Relaxed crystal structures

SrIn4 (I4/mmm), relaxed in PBE:
{"group": "I4/mmm", "cell": {"a": 4.965, "c": 12.332}, "sites": [["Sr", "2a", 0, 0, 0], ["In", "4d", 0, 0.5, 0.25], ["In", "4e", 0, 0, 0.3858]]}

SrIn4 (C2/m), relaxed in r2SCAN:
{"group": "C2/m", "cell": {"a": 6.987, "b": 6.922, "c": 6.899, "beta": 119.04}, "sites": [["Sr", "2a", 0, 0, 0], ["In", "4h", 0, 0.2265, 0.5], ["In", "4i", 0.4124, 0, 0.7697]]}

SrIn4 (R-3m), relaxed in r2SCAN:
{"group": "R-3m", "cell": {"a": 7.571, "c": 20.032}, "sites": [["Sr", "6c", 0, 0, 0.2471], ["In", "6c", 0, 0, 0.0685], ["In", "18h", 0.1287, 0.8713, 0.5634]]}

SrIn4 (C2/m), relaxed in r2SCAN:
{"group": "C2/m", "cell": {"a": 12.412, "b": 7.571, "c": 7.41, "beta": 111.07}, "sites": [["Sr", "4i", 0.1936, 0, 0.2357], ["In", "4i", 0.0973, 0, 0.6718], ["In", "4i", 0.3378, 0, 0.7575], ["In", "8j", 0.0563, 0.3084, 0.8504]]}

SrIn4 (Pnnm), relaxed in r2SCAN:
{"group": "Pnnm", "cell": {"a": 7.697, "b": 11.437, "c": 7.657}, "sites": [["Sr", "4g", 0.1193, 0.1961, 0.5], ["In", "4g", 0.13, 0.4153, 0], ["In", "4g", 0.0833, 0.1754, 0], ["In", "8h", 0.8097, 0.0352, 0.19]]}

SrIn4 (P21/c), relaxed in r2SCAN:
{"group": "P2_1/c", "cell": {"a": 6.87, "b": 11.769, "c": 8.488, "beta": 120.69}, "sites": [["Sr", "4e", 0.1338, 0.1728, 0.4493], ["In", "4e", 0.231, 0.6128, 0.8471], ["In", "4e", 0.2354, 0.0441, 0.849], ["In", "4e", 0.3453, 0.6759, 0.5657], ["In", "4e", 0.4547, 0.0801, 0.2508]]}

SrIn4 (C2/m), relaxed in r2SCAN:
{"group": "I2/m", "cell": {"a": 4.876, "b": 4.962, "c": 12.062, "beta": 91.25}, "sites": [["Sr", "2a", 0, 0, 0], ["In", "4i", 0.4657, 0, 0.2467], ["In", "4i", 0.9612, 0, 0.3846]]}

SrIn4 (C2/m), relaxed in PBE:
{"group": "C2/m", "cell": {"a": 12.231, "b": 5.226, "c": 10.118, "beta": 114.81}, "sites": [["Sr", "4i", 0.1632, 0, 0.208], ["In", "4i", 0.153, 0, 0.5534], ["In", "4i", 0.1563, 0, 0.852], ["In", "4i", 0.4364, 0, 0.6015], ["In", "4i", 0.4233, 0, 0.077]]}
